Relaxed structures: P6322 SrTa4O11(10-12) on Pbcn Rh2S3(010)

1 cell of SrTa4O11(10-12) on 2 of Rh2S3(010), with [1-210] along [001]; the film is strained by +3.4% and −1.6% in the plane and −0.5% along its normal. The learned potential PET-MAD placed the film on the substrate, for up to three pairs of terminations. DFT then relaxed up to 6 Å on each side of the interface, with the rest of the substrate held and the rest of the film rigid, and the same atoms of each slab alone.

The interface (110 O, 64 Rh, 96 S, 10 Sr and 40 Ta atoms), relaxed in r2SCAN+rVV10:
320
Lattice="6.1446 0 0 0 16.971 0 0 0 57.6" pbc="T T F"
S 4.603 4.238 6.964
S 4.603 12.723 6.964
S 5.446 1.278 7.263
S 3.763 7.214 7.263
S 5.446 9.763 7.263
S 3.763 15.7 7.263
Rh 0.117 3.323 8.147
Rh 2.957 5.171 8.146
Rh 0.117 11.809 8.147
Rh 2.957 13.657 8.146
Rh 3.307 0.881 8.196
Rh 5.911 7.604 8.19
Rh 3.307 9.366 8.196
Rh 5.911 16.09 8.19
S 2.388 2.952 8.841
S 0.684 5.534 8.84
S 2.388 11.438 8.841
S 0.684 14.02 8.84
S 1.536 8.483 9.307
S 1.536 16.969 9.307
S 4.61 0.002 9.864
S 4.61 8.487 9.864
S 5.511 2.968 10.246
S 3.707 5.517 10.248
S 5.511 11.454 10.246
S 3.707 14.003 10.248
Rh 3.252 3.329 11.033
Rh 5.965 5.153 11.035
Rh 3.252 11.815 11.033
Rh 5.965 13.638 11.035
Rh 0.196 0.914 11.061
Rh 2.878 7.57 11.063
Rh 0.196 9.4 11.061
Rh 2.878 16.055 11.063
S 2.425 1.285 11.894
S 0.647 7.2 11.894
S 2.425 9.77 11.894
S 0.647 15.686 11.894
S 1.536 4.243 12.264
S 1.536 12.728 12.264
S 4.608 4.243 12.841
S 4.608 12.728 12.841
S 5.49 1.288 13.206
S 3.727 7.198 13.206
S 5.49 9.773 13.206
S 3.727 15.684 13.206
Rh 3.273 0.906 14.042
Rh 5.944 7.58 14.042
Rh 3.273 9.391 14.042
Rh 5.944 16.065 14.042
Rh 0.201 3.337 14.058
Rh 2.872 5.148 14.058
Rh 0.201 11.823 14.058
Rh 2.872 13.634 14.058
S 2.418 2.955 14.893
S 0.655 5.53 14.893
S 2.418 11.441 14.893
S 0.655 14.016 14.893
S 1.536 0 15.259
S 1.536 8.486 15.259
S 4.608 0 15.835
S 4.608 8.486 15.835
S 5.49 2.955 16.201
S 3.727 5.53 16.201
S 5.49 11.441 16.201
S 3.727 14.016 16.201
Rh 3.273 3.337 17.036
Rh 5.944 5.148 17.036
Rh 3.273 11.823 17.036
Rh 5.944 13.634 17.036
Rh 0.201 0.906 17.052
Rh 2.872 7.58 17.052
Rh 0.201 9.391 17.052
Rh 2.872 16.065 17.052
S 2.418 1.288 17.888
S 0.655 7.198 17.888
S 2.418 9.773 17.888
S 0.655 15.684 17.888
S 1.536 4.243 18.253
S 1.536 12.728 18.253
S 4.608 4.243 18.83
S 4.608 12.728 18.83
S 5.49 1.288 19.195
S 3.727 7.198 19.195
S 5.49 9.773 19.195
S 3.727 15.684 19.195
Rh 3.273 0.906 20.031
Rh 0.201 3.337 20.047
Rh 2.872 5.148 20.047
Rh 5.944 7.58 20.031
Rh 3.273 9.391 20.031
Rh 0.201 11.823 20.047
Rh 2.872 13.634 20.047
Rh 5.944 16.065 20.031
S 2.418 2.955 20.883
S 0.655 5.53 20.883
S 2.418 11.441 20.883
S 0.655 14.016 20.883
S 1.536 0 21.248
S 1.536 8.486 21.248
S 4.608 0 21.825
S 4.608 8.486 21.825
S 5.49 2.955 22.19
S 3.727 5.53 22.19
S 5.49 11.441 22.19
S 3.727 14.016 22.19
Rh 0.201 0.906 23.042
Rh 3.273 3.337 23.026
Rh 5.944 5.148 23.026
Rh 2.872 7.58 23.042
Rh 0.201 9.391 23.042
Rh 3.273 11.823 23.026
Rh 5.944 13.634 23.026
Rh 2.872 16.065 23.042
S 2.418 1.288 23.877
S 0.655 7.198 23.877
S 2.418 9.773 23.877
S 0.655 15.684 23.877
S 1.536 4.243 24.243
S 1.536 12.728 24.243
S 4.608 4.243 24.82
S 4.608 12.728 24.82
S 5.506 1.29 25.194
S 3.7 7.2 25.197
S 5.469 9.745 25.199
S 3.733 15.689 25.178
Rh 3.278 0.903 26.024
Rh 3.228 9.379 26.037
Rh 0.186 11.812 26.039
Rh 2.886 13.635 26.009
Rh 5.961 16.052 26.016
Rh 0.221 3.349 26.079
Rh 2.892 5.167 26.063
Rh 5.905 7.558 26.055
S 2.483 2.98 26.82
S 2.438 11.45 26.812
S 0.637 13.98 26.859
S 0.604 5.507 26.966
S 1.523 0.001 27.232
S 1.478 8.439 27.304
S 4.503 8.466 27.828
S 4.672 16.965 27.791
S 3.763 14.033 28.134
S 5.554 2.955 28.226
S 5.445 11.44 28.154
S 3.768 5.602 28.299
Rh 3.337 3.369 28.836
Rh 3.236 11.862 28.847
Rh 2.884 16.036 28.844
Rh 0.109 9.388 28.924
Rh 0.308 0.906 28.981
Rh 5.979 13.638 28.96
Rh 5.985 5.151 29.109
Rh 2.752 7.708 29.132
S 2.524 1.294 29.605
S 2.219 9.901 29.646
S 0.817 15.639 29.805
S 0.572 7.25 29.993
S 1.665 4.174 30.098
S 1.595 12.736 30.114
O 5.064 13.457 30.856
O 6.02 1.602 31.071
O 3.59 8.038 31.188
O 5.425 10.081 31.343
O 5.258 4.715 31.633
Ta 0.954 10.82 31.741
Ta 1.695 2.194 31.802
O 3.045 11.032 31.928
O 5.173 16.102 31.9
O 3.514 1.789 32.094
Sr 3.017 5.86 32.127
Ta 5.92 14.391 32.211
Ta 3.777 9.321 32.572
O 1.576 9.273 32.723
Ta 5.076 0.889 32.765
O 0.57 12.297 32.783
O 1.24 0.747 32.926
O 1.592 3.716 32.867
O 1.48 14.948 32.962
O 0.828 6.248 33.332
Ta 5.908 4.571 33.371
Sr 2.945 12.844 33.547
O 5.384 8.594 33.555
O 5.455 2.587 33.678
O 4.942 14.232 33.801
O 2.987 7.783 33.872
O 3.592 16.874 33.881
O 4.39 5.524 34.119
Ta 0.914 7.992 34.208
O 3.588 10.477 34.346
Ta 1.762 16.374 34.329
O 5.905 16.862 34.444
O 2.887 14.942 35.217
O 0.392 4.407 35.363
Ta 4.836 15.457 35.432
Ta 3.92 6.933 35.48
O 1.328 9.389 35.514
O 5.937 7.173 35.722
O 1.884 0.621 35.848
O 0.569 14.987 35.794
O 2.13 6.501 35.931
O 2.289 12.372 35.866
Sr 5.97 2.066 36.116
Ta 2.907 10.443 36.122
O 3.809 8.652 36.387
O 4.447 16.903 36.614
Ta 0.625 5.568 36.855
O 4.457 5.571 36.855
Ta 2.067 14.054 36.852
O 4.377 14.055 36.854
O 4.45 11.21 37.089
O 3.811 2.473 37.374
Ta 2.873 0.705 37.538
Sr 5.95 9.184 37.543
O 2.127 4.684 37.825
O 0.549 13.193 37.841
O 2.278 15.764 37.837
O 5.948 4.008 37.922
O 1.912 10.535 37.891
O 1.323 1.803 38.165
Ta 3.962 4.236 38.291
O 0.412 6.827 38.348
Ta 4.869 12.726 38.284
O 2.88 13.141 38.49
O 5.954 11.284 39.262
O 3.487 0.627 39.407
Ta 0.888 3.215 39.467
Ta 1.798 11.7 39.474
O 4.396 5.649 39.593
O 2.876 3.446 39.834
O 5.199 2.769 39.927
O 5.349 8.66 39.919
O 3.626 11.242 39.913
O 4.983 13.893 39.867
Ta 5.946 6.749 40.221
Sr 2.878 15.24 40.215
O 0.738 4.981 40.383
O 1.375 13.22 40.663
O 1.385 1.888 40.904
Ta 3.697 1.885 40.903
O 1.304 10.372 40.902
Ta 5.139 10.371 40.901
O 1.377 7.527 41.137
O 0.739 15.761 41.422
Sr 2.877 5.501 41.591
Ta 5.946 13.993 41.586
O 5.2 1.001 41.873
O 4.984 6.852 41.939
O 3.621 9.51 41.889
O 5.351 12.081 41.885
O 2.876 0.325 41.971
O 4.396 15.091 42.213
Ta 0.89 0.553 42.339
Ta 1.797 9.043 42.333
O 3.484 3.144 42.396
O 5.952 9.458 42.539
O 2.882 7.601 43.31
Ta 4.87 8.017 43.522
O 0.415 13.916 43.455
Ta 3.961 16.504 43.515
O 1.323 1.966 43.642
O 1.911 10.21 43.915
O 5.948 16.734 43.882
O 2.276 4.977 43.967
O 0.553 7.559 43.961
O 2.127 16.057 43.975
Ta 2.874 3.066 44.269
Sr 5.95 11.557 44.263
O 3.81 1.298 44.431
O 4.447 9.537 44.711
Ta 2.067 6.688 44.949
O 4.377 6.689 44.95
Ta 0.625 15.174 44.951
O 4.457 15.176 44.952
O 4.45 3.844 45.185
O 3.811 12.078 45.47
Sr 5.965 1.659 45.726
Ta 2.846 10.311 45.664
O 1.797 3.239 45.855
O 2.344 8.334 45.873
O 2.128 14.279 45.86
O 0.58 5.737 46.011
O 5.901 13.596 46.039
O 1.252 11.38 46.232
Ta 4.874 5.309 46.356
Ta 3.886 13.752 46.418
O 0.359 16.385 46.488
O 2.901 5.741 46.55
Ta 1.83 4.329 47.4
O 3.368 10.186 47.462
O 6.027 4.015 47.649
Ta 0.705 12.738 47.589
O 4.28 15.235 47.709
O 3.689 3.933 47.965
O 4.959 6.513 47.972
O 5.019 12.394 48.039
O 2.714 12.958 47.955
O 0.733 8.393 48.134
O 1.757 2.413 48.16
O 5.296 1.356 48.304
Sr 3.177 8.068 48.427
Ta 5.785 16.133 48.491
O 0.662 14.485 48.587
O 1.676 5.686 48.946
O 1.149 11.334 48.974
Ta 4.953 2.993 49.203
Ta 3.372 11.388 49.191
Ta 6.14 6.355 49.413
O 1.494 16.868 49.522
Ta 0.522 9.509 49.592
O 4.894 10.239 49.664
Ta 1.778 1.691 49.791
Sr 2.92 14.765 49.758
O 5.329 4.841 50.103
O 2.342 9.622 50.146
O 4.915 16.155 50.075
O 3.497 2.358 50.307
O 0.285 2.527 50.525
O 6.001 7.764 50.587
O 3.331 12.546 50.559

The strained slab of P6322 SrTa4O11(10-12) alone (110 O, 10 Sr and 40 Ta atoms), relaxed in r2SCAN+rVV10:
160
Lattice="6.1446 0 0 0 16.971 0 0 0 33.6" pbc="T T F"
O 0.129 12.966 7.037
O 3.404 8.226 7.24
O 0.355 1.24 7.295
O 3.539 1.399 7.492
O 4.972 4.59 7.74
O 2.524 11.138 7.698
O 5.372 15.896 7.664
Ta 1.834 2.089 8.016
Sr 2.998 6.006 8.039
O 5.054 10.473 7.992
Ta 0.635 11.238 8.052
O 1.546 3.889 8.321
Ta 0.045 14.356 8.301
Ta 5.008 0.776 8.575
Ta 3.476 9.417 8.573
O 1.267 9.444 8.818
O 1.698 15.053 8.851
O 0.717 6.322 9.18
Ta 5.892 4.671 9.286
O 0.678 12.407 9.444
O 5.352 2.4 9.469
O 1.83 1.359 9.645
Sr 3.118 12.794 9.573
O 5.106 8.434 9.719
O 5.015 14.254 9.781
O 3.747 16.775 9.826
O 2.796 7.821 9.854
O 4.367 5.571 10.081
O 6.081 16.77 10.142
Ta 0.772 8.089 10.184
O 3.471 10.576 10.324
Ta 1.876 16.411 10.381
O 2.968 14.967 11.199
O 0.422 4.386 11.264
Ta 3.957 6.993 11.385
Ta 4.935 15.457 11.389
O 1.308 9.416 11.529
O 5.981 7.169 11.742
O 0.655 15.026 11.747
O 1.862 0.519 11.934
O 2.214 6.462 11.93
O 2.384 12.415 11.878
Sr 6.037 2.111 12.036
Ta 2.943 10.428 12.133
O 3.845 8.694 12.36
O 4.526 16.91 12.587
Ta 0.703 5.575 12.827
O 4.535 5.577 12.828
Ta 2.145 14.061 12.825
O 4.455 14.062 12.826
O 4.528 11.217 13.061
O 3.889 2.48 13.346
Ta 2.952 0.712 13.51
Sr 6.028 9.191 13.515
O 2.206 4.691 13.797
O 0.627 13.2 13.814
O 2.357 15.77 13.809
O 6.027 4.014 13.895
O 1.99 10.542 13.863
O 1.401 1.81 14.137
Ta 4.04 4.243 14.263
O 0.49 6.834 14.32
Ta 4.947 12.733 14.257
O 2.958 13.148 14.463
O 6.032 11.291 15.235
O 3.566 0.634 15.38
Ta 0.967 3.222 15.439
Ta 1.876 11.707 15.446
O 4.474 5.656 15.566
O 2.954 3.453 15.806
O 5.061 13.9 15.839
O 5.277 2.776 15.899
O 5.427 8.667 15.891
O 3.704 11.248 15.885
Ta 6.024 6.755 16.193
Sr 2.956 15.247 16.187
O 0.816 4.988 16.355
O 1.453 13.227 16.635
O 1.463 1.894 16.876
Ta 3.775 1.892 16.875
O 1.383 10.379 16.874
Ta 5.217 10.378 16.873
O 1.456 7.534 17.109
O 0.817 15.768 17.394
Sr 2.956 5.508 17.564
Ta 6.024 14 17.558
O 5.278 1.008 17.846
O 2.954 0.332 17.943
O 5.063 6.859 17.911
O 3.7 9.517 17.862
O 5.429 12.088 17.857
O 4.474 15.098 18.185
Ta 0.968 0.56 18.311
Ta 1.875 9.05 18.305
O 3.563 3.151 18.368
O 6.031 9.465 18.511
O 2.96 7.608 19.283
O 0.493 13.922 19.428
Ta 4.948 8.024 19.494
Ta 4.039 16.511 19.487
O 1.402 1.973 19.614
O 2.355 4.984 19.939
O 0.632 7.566 19.933
O 1.989 10.217 19.887
O 2.205 16.064 19.947
O 6.027 16.741 19.854
Ta 2.952 3.073 20.241
Sr 6.028 11.564 20.235
O 3.888 1.305 20.403
O 4.526 9.544 20.683
Ta 2.145 6.695 20.921
O 4.455 6.696 20.922
Ta 0.703 15.181 20.924
O 4.535 15.183 20.924
O 4.528 3.851 21.157
O 3.889 12.085 21.442
Ta 2.924 10.318 21.636
Sr 6.043 1.666 21.698
O 1.875 3.246 21.827
O 2.422 8.341 21.846
O 2.206 14.286 21.832
O 0.658 5.744 21.983
O 5.98 13.603 22.011
O 1.33 11.387 22.205
Ta 4.952 5.316 22.328
Ta 3.964 13.759 22.39
O 2.979 5.748 22.522
O 0.438 16.392 22.46
Ta 1.909 4.336 23.372
O 3.446 10.193 23.435
O 6.105 4.022 23.622
Ta 0.783 12.745 23.561
O 4.359 15.242 23.682
O 3.767 3.94 23.937
O 5.037 6.52 23.944
O 2.792 12.965 23.927
O 5.097 12.401 24.011
O 1.836 2.42 24.132
O 0.811 8.4 24.107
O 5.374 1.363 24.276
Sr 3.255 8.075 24.399
Ta 5.864 16.14 24.463
O 0.74 14.491 24.56
O 1.755 5.693 24.919
O 1.227 11.341 24.946
Ta 5.031 3 25.175
Ta 3.45 11.395 25.163
Ta 0.074 6.362 25.385
O 1.572 16.875 25.494
Ta 0.601 9.516 25.564
O 4.973 10.246 25.636
Sr 2.998 14.772 25.731
Ta 1.856 1.698 25.764
O 4.994 16.162 26.048
O 5.407 4.848 26.076
O 2.42 9.629 26.118
O 3.576 2.365 26.279
O 0.363 2.534 26.497
O 3.409 12.553 26.532
O 6.079 7.771 26.559

The interface (110 O, 64 Rh, 96 S, 10 Sr and 40 Ta atoms), relaxed in r2SCAN+rVV10:
320
Lattice="6.1446 0 0 0 16.971 0 0 0 60.48" pbc="T T F"
S 4.603 4.238 7.516
S 4.603 12.723 7.516
S 5.446 1.278 7.815
S 3.763 7.214 7.815
S 5.446 9.763 7.815
S 3.763 15.7 7.815
Rh 3.307 0.881 8.748
Rh 0.117 3.323 8.7
Rh 2.957 5.171 8.697
Rh 5.911 7.604 8.742
Rh 3.307 9.366 8.748
Rh 0.117 11.809 8.7
Rh 2.957 13.657 8.697
Rh 5.911 16.09 8.742
S 2.388 2.952 9.393
S 0.684 5.534 9.393
S 2.388 11.438 9.393
S 0.684 14.02 9.393
S 1.536 8.483 9.859
S 1.536 16.969 9.859
S 4.61 0.002 10.416
S 4.61 8.487 10.416
S 5.511 2.968 10.798
S 3.707 5.517 10.8
S 5.511 11.454 10.798
S 3.707 14.003 10.8
Rh 0.196 0.914 11.613
Rh 3.252 3.329 11.585
Rh 5.965 5.153 11.587
Rh 2.878 7.57 11.615
Rh 0.196 9.4 11.613
Rh 3.252 11.815 11.585
Rh 5.965 13.638 11.587
Rh 2.878 16.055 11.615
S 2.425 1.285 12.447
S 0.647 7.2 12.447
S 2.425 9.77 12.447
S 0.647 15.686 12.447
S 1.536 4.243 12.816
S 1.536 12.728 12.816
S 4.608 4.243 13.393
S 4.608 12.728 13.393
S 5.49 1.288 13.758
S 3.727 7.198 13.758
S 5.49 9.773 13.758
S 3.727 15.684 13.758
Rh 3.273 0.906 14.594
Rh 0.201 3.337 14.61
Rh 2.872 5.148 14.61
Rh 5.944 7.58 14.594
Rh 3.273 9.391 14.594
Rh 0.201 11.823 14.61
Rh 2.872 13.634 14.61
Rh 5.944 16.065 14.594
S 2.418 2.955 15.445
S 0.655 5.53 15.445
S 2.418 11.441 15.445
S 0.655 14.016 15.445
S 1.536 0 15.81
S 1.536 8.486 15.81
S 4.608 0 16.388
S 4.608 8.486 16.388
S 5.49 2.955 16.753
S 3.727 5.53 16.753
S 5.49 11.441 16.753
S 3.727 14.016 16.753
Rh 0.201 0.906 17.604
Rh 3.273 3.337 17.588
Rh 5.944 5.148 17.588
Rh 2.872 7.58 17.604
Rh 0.201 9.391 17.604
Rh 3.273 11.823 17.588
Rh 5.944 13.634 17.588
Rh 2.872 16.065 17.604
S 2.418 1.288 18.44
S 0.655 7.198 18.44
S 2.418 9.773 18.44
S 0.655 15.684 18.44
S 1.536 4.243 18.805
S 1.536 12.728 18.805
S 4.608 4.243 19.382
S 4.608 12.728 19.382
S 5.49 1.288 19.748
S 3.727 7.198 19.748
S 5.49 9.773 19.748
S 3.727 15.684 19.748
Rh 3.273 0.906 20.583
Rh 0.201 3.337 20.599
Rh 2.872 5.148 20.599
Rh 5.944 7.58 20.583
Rh 3.273 9.391 20.583
Rh 0.201 11.823 20.599
Rh 2.872 13.634 20.599
Rh 5.944 16.065 20.583
S 2.418 2.955 21.435
S 0.655 5.53 21.435
S 2.418 11.441 21.435
S 0.655 14.016 21.435
S 1.536 0 21.8
S 1.536 8.486 21.8
S 4.608 0 22.377
S 4.608 8.486 22.377
S 5.49 2.955 22.742
S 3.727 5.53 22.742
S 5.49 11.441 22.742
S 3.727 14.016 22.742
Rh 0.201 0.906 23.594
Rh 3.273 3.337 23.578
Rh 5.944 5.148 23.578
Rh 2.872 7.58 23.594
Rh 0.201 9.391 23.594
Rh 3.273 11.823 23.578
Rh 5.944 13.634 23.578
Rh 2.872 16.065 23.594
S 2.418 1.288 24.429
S 0.655 7.198 24.429
S 2.418 9.773 24.429
S 0.655 15.684 24.429
S 1.536 4.243 24.795
S 1.536 12.728 24.795
S 4.608 4.243 25.372
S 4.608 12.728 25.372
S 3.731 7.201 25.726
S 5.489 9.764 25.723
S 5.489 1.289 25.757
S 3.703 15.672 25.753
Rh 3.252 0.898 26.587
Rh 0.195 3.352 26.629
Rh 2.891 5.162 26.571
Rh 5.979 7.579 26.576
Rh 3.257 9.384 26.592
Rh 0.164 11.821 26.573
Rh 2.854 13.627 26.621
Rh 5.925 16.044 26.605
S 2.443 2.979 27.423
S 0.686 5.527 27.435
S 2.416 11.435 27.441
S 0.592 13.989 27.454
S 1.507 0.013 27.789
S 1.517 8.571 27.908
S 4.631 8.404 28.256
S 4.543 0.002 28.372
S 5.312 11.474 28.616
S 3.741 5.582 28.697
S 5.48 2.993 28.828
S 3.592 14.031 28.844
Rh 0.183 0.939 29.451
Rh 3.201 3.379 29.515
Rh 2.886 7.626 29.48
Rh 6.085 9.519 29.499
Rh 5.85 13.434 29.536
Rh 2.737 16.108 29.5
Rh 6.056 5.254 29.56
Rh 3.213 11.845 29.559
S 2.318 1.379 30.379
S 0.718 7.426 30.416
S 0.572 15.565 30.485
S 1.165 11.877 30.571
S 3.777 9.682 30.696
S 1.764 4.547 30.778
O 4.91 5.118 31.231
O 1.323 3.765 32.151
O 4.276 14.102 32.201
Ta 6.067 14.547 32.668
Ta 4.944 5.992 32.799
O 3.522 11.567 32.863
O 1.722 13.949 32.95
O 3.087 16.85 32.901
Sr 1.054 1.2 33.112
O 0.705 6.349 33.128
O 4.664 7.945 33.07
Ta 4.147 9.819 33.238
O 3.156 5.625 33.303
Ta 3.302 13.286 33.748
O 5.8 16.08 33.654
O 5.496 4.565 34.003
Ta 1.602 4.785 33.992
O 5.748 10.341 34.011
O 5.63 13.161 34.002
O 4.971 1.581 34.379
Ta 3.949 16.84 34.469
Sr 0.946 8.241 34.636
O 3.028 9.628 34.736
O 3.54 14.892 34.842
O 0.911 3.082 34.899
O 3.167 3.645 34.983
O 1.765 12.212 34.975
O 2.426 0.88 35.236
Ta 5.053 3.23 35.416
Ta 6.058 11.853 35.4
O 1.574 5.948 35.497
O 4.04 12.242 35.48
O 0.957 10.327 36.285
Ta 2.019 2.324 36.478
Ta 2.905 10.891 36.467
O 4.605 16.748 36.482
O 5.512 4.742 36.659
O 0.143 1.943 36.936
O 4.754 10.356 36.876
O 6.114 13.018 36.921
O 3.974 2.547 36.961
O 0.3 7.761 36.966
Sr 4.006 14.418 37.229
Ta 0.908 5.788 37.324
O 1.835 4.064 37.473
O 2.49 12.294 37.717
O 2.5 0.962 37.958
Ta 4.812 0.96 37.958
Ta 0.11 9.445 37.955
O 2.42 9.446 37.956
O 2.493 6.601 38.191
O 1.854 14.835 38.476
Sr 3.993 4.576 38.646
Ta 0.916 13.067 38.641
O 0.171 0.076 38.928
O 4.737 8.584 38.944
O 0.322 11.155 38.94
O 6.1 5.926 38.994
O 3.991 16.37 39.025
O 5.511 14.165 39.267
Ta 2.912 8.117 39.387
Ta 2.005 16.599 39.393
O 4.6 2.218 39.451
O 0.923 8.532 39.593
O 3.997 6.676 40.365
O 1.531 12.99 40.51
Ta 5.985 7.091 40.576
Ta 5.076 15.578 40.57
O 2.439 1.04 40.696
O 0.919 15.808 40.936
O 3.392 4.051 41.021
O 1.669 6.633 41.016
O 3.026 9.284 40.97
O 3.242 15.131 41.03
Ta 3.989 2.14 41.324
Sr 0.921 10.631 41.318
O 4.925 0.372 41.486
O 5.563 8.611 41.765
Ta 3.182 5.763 42.003
O 5.492 5.763 42.004
Ta 1.74 14.248 42.006
O 5.572 14.25 42.006
O 5.565 2.918 42.239
O 4.926 11.152 42.525
Sr 0.921 0.893 42.694
Ta 3.989 9.384 42.689
O 3.028 2.244 43.042
O 1.664 4.901 42.992
O 3.394 7.472 42.988
O 3.243 13.364 42.976
O 0.919 12.687 43.073
O 2.439 10.482 43.316
Ta 5.985 4.434 43.435
Ta 5.077 12.916 43.442
O 1.528 15.506 43.499
O 3.996 4.849 43.641
O 0.925 2.993 44.413
Ta 2.913 3.409 44.625
O 4.603 9.307 44.558
Ta 2.004 11.895 44.618
O 5.511 14.329 44.744
O 6.098 5.601 45.018
O 3.992 12.125 44.984
O 0.32 0.369 45.069
O 4.741 2.95 45.064
O 0.17 11.448 45.078
Sr 3.993 6.948 45.366
Ta 0.917 15.428 45.372
O 1.853 13.66 45.534
O 2.49 4.928 45.813
Ta 0.11 2.08 46.051
O 2.42 2.08 46.053
O 2.5 10.567 46.054
Ta 4.812 10.565 46.054
O 2.493 16.206 46.288
O 1.854 7.469 46.573
Ta 0.917 5.766 46.75
Sr 3.996 13.991 46.816
O 0.2 9.705 46.94
O 5.942 15.613 46.939
O 0.305 3.693 47.044
O 4.761 1.092 47.104
O 3.96 9.024 47.161
O 5.42 6.732 47.373
Ta 2.897 0.7 47.467
Ta 1.936 9.165 47.54
O 4.541 11.783 47.621
O 0.945 1.178 47.686
O 1.412 5.552 48.516
Ta 6.002 16.695 48.482
Ta 4.9 8.063 48.736
O 2.331 10.597 48.831
O 4.067 16.468 48.864
O 3.094 2.038 49.044
O 0.787 8.336 49.024
O 3.082 7.727 49.107
O 1.727 16.361 49.056
O 5.949 14.792 49.227
Sr 1.083 3.409 49.412
O 3.286 13.804 49.375
Ta 3.874 11.453 49.594
O 4.853 9.849 49.727
O 5.842 1.105 50.009
Ta 1.482 6.714 50.304
O 5.346 6.951 50.279
Ta 2.943 15.352 50.321
Ta 4.13 1.628 50.549
O 3.007 5.574 50.644
O 5.677 12.269 50.597
Sr 1.001 10.095 50.9
Ta 5.937 14.058 50.86
O 0.511 5.048 51.027
O 2.963 11.602 51.14
O 3.208 0.238 51.348
O 4.404 3.236 51.37
Ta 4.747 5.36 51.415
O 1.489 14.714 51.426
O 1.582 7.91 51.625
O 4.453 14.912 51.579
O 4.645 5.875 53.052

The strained slab of P6322 SrTa4O11(10-12) alone (110 O, 10 Sr and 40 Ta atoms), relaxed in r2SCAN+rVV10:
160
Lattice="6.1446 0 0 0 16.971 0 0 0 35.84" pbc="T T F"
O 4.601 5.626 6.889
O 1.501 3.618 8.323
O 4.371 13.59 8.347
Ta 4.675 6.187 8.511
O 1.408 13.796 8.512
O 4.316 8.29 8.562
O 3.117 11.307 8.588
O 2.853 16.909 8.811
O 0.439 6.501 8.91
Sr 0.904 1.432 9.049
Ta 5.849 14.457 9.06
O 2.936 5.954 9.271
Ta 4.051 9.919 9.372
O 5.575 16.243 9.39
Ta 1.403 4.819 9.642
Ta 2.862 13.155 9.587
O 5.272 4.604 9.672
O 5.772 10.412 9.926
O 4.75 1.709 10.216
Ta 3.784 0.087 10.347
Sr 1.017 8.138 10.523
O 3.227 14.708 10.546
O 5.872 13.692 10.679
O 0.699 3.209 10.922
O 2.983 3.816 10.861
O 3.033 9.496 10.885
O 1.664 12.138 10.89
O 2.252 0.967 11.129
O 3.992 12.033 11.053
Ta 4.821 3.493 11.213
O 1.363 5.976 11.415
Ta 5.926 11.803 11.44
O 0.881 10.348 12.234
O 4.461 16.74 12.309
Ta 1.865 2.402 12.419
Ta 2.827 10.851 12.446
O 5.329 4.843 12.538
O 3.885 2.552 12.795
O 4.702 10.458 12.815
O 0.229 7.837 12.874
O 0.114 1.851 12.979
O 5.886 12.893 12.979
Sr 3.932 14.509 13.105
Ta 0.845 5.804 13.187
O 1.719 4.086 13.45
O 2.424 12.307 13.63
O 2.433 0.975 13.871
Ta 4.746 0.973 13.871
Ta 0.043 9.459 13.868
O 2.353 9.46 13.87
O 2.426 6.614 14.105
O 1.788 14.848 14.39
Sr 3.926 4.589 14.559
Ta 0.85 13.08 14.554
O 0.104 0.089 14.841
O 6.033 5.94 14.907
O 4.67 8.597 14.857
O 0.255 11.168 14.853
O 3.925 16.383 14.939
O 5.444 14.179 15.181
Ta 2.846 8.131 15.3
Ta 1.938 16.612 15.307
O 4.533 2.232 15.364
O 0.857 8.546 15.507
O 3.93 6.689 16.278
O 1.464 13.003 16.423
Ta 5.919 7.105 16.49
Ta 5.01 15.591 16.483
O 2.372 1.054 16.609
O 0.853 15.822 16.85
O 3.325 4.065 16.934
O 1.602 6.646 16.929
O 2.959 9.298 16.883
O 3.175 15.145 16.943
Ta 3.922 2.153 17.237
Sr 0.854 10.645 17.231
O 4.859 0.386 17.399
O 5.496 8.624 17.678
Ta 3.115 5.776 17.917
O 5.425 5.777 17.918
Ta 1.673 14.261 17.919
O 5.506 14.263 17.919
O 5.498 2.932 18.153
O 4.86 11.166 18.438
Sr 0.854 0.906 18.607
Ta 3.922 9.398 18.602
O 1.598 4.915 18.906
O 3.327 7.485 18.901
O 3.176 13.377 18.889
O 2.961 2.257 18.955
O 0.852 12.7 18.987
O 2.372 10.496 19.229
Ta 5.918 4.448 19.349
Ta 5.011 12.929 19.355
O 1.461 15.52 19.412
O 3.929 4.863 19.555
O 0.858 3.006 20.327
Ta 2.846 3.422 20.538
O 4.536 9.32 20.472
Ta 1.937 11.908 20.531
O 5.444 14.342 20.657
O 6.032 5.615 20.931
O 3.925 12.139 20.898
O 0.253 0.382 20.983
O 4.674 2.963 20.977
O 0.103 11.462 20.991
Sr 3.926 6.962 21.279
Ta 0.85 15.441 21.285
O 1.786 13.674 21.447
O 2.424 4.942 21.727
Ta 0.043 2.093 21.965
O 2.353 2.094 21.966
O 2.433 10.58 21.968
Ta 4.746 10.578 21.967
O 2.426 16.22 22.201
O 1.788 7.483 22.486
Ta 0.85 5.779 22.664
Sr 3.929 14.004 22.729
O 0.133 9.718 22.853
O 5.875 15.627 22.852
O 4.694 1.105 23.018
O 0.238 3.707 22.958
O 3.893 9.037 23.074
O 5.353 6.746 23.286
Ta 2.83 0.713 23.38
Ta 1.869 9.178 23.453
O 4.474 11.796 23.534
O 0.878 1.192 23.599
O 1.346 5.565 24.429
Ta 5.936 16.708 24.395
Ta 4.834 8.077 24.65
O 2.264 10.611 24.744
O 4.001 16.481 24.777
O 0.721 8.35 24.938
O 3.027 2.052 24.958
O 3.016 7.74 25.021
O 1.661 16.375 24.969
O 5.883 14.805 25.14
Sr 1.016 3.422 25.326
O 3.219 13.818 25.288
Ta 3.807 11.466 25.507
O 4.787 9.862 25.64
O 5.775 1.118 25.923
Ta 1.415 6.727 26.218
O 5.279 6.965 26.193
Ta 2.877 15.366 26.234
Ta 4.063 1.641 26.462
O 5.611 12.282 26.51
O 2.94 5.588 26.558
Sr 0.934 10.109 26.814
Ta 5.871 14.071 26.773
O 0.445 5.061 26.94
O 2.896 11.615 27.053
O 3.141 0.251 27.261
O 4.338 3.25 27.283
Ta 4.68 5.373 27.329
O 1.423 14.728 27.339
O 1.516 7.923 27.538
O 4.386 14.926 27.492
O 4.578 5.889 28.965
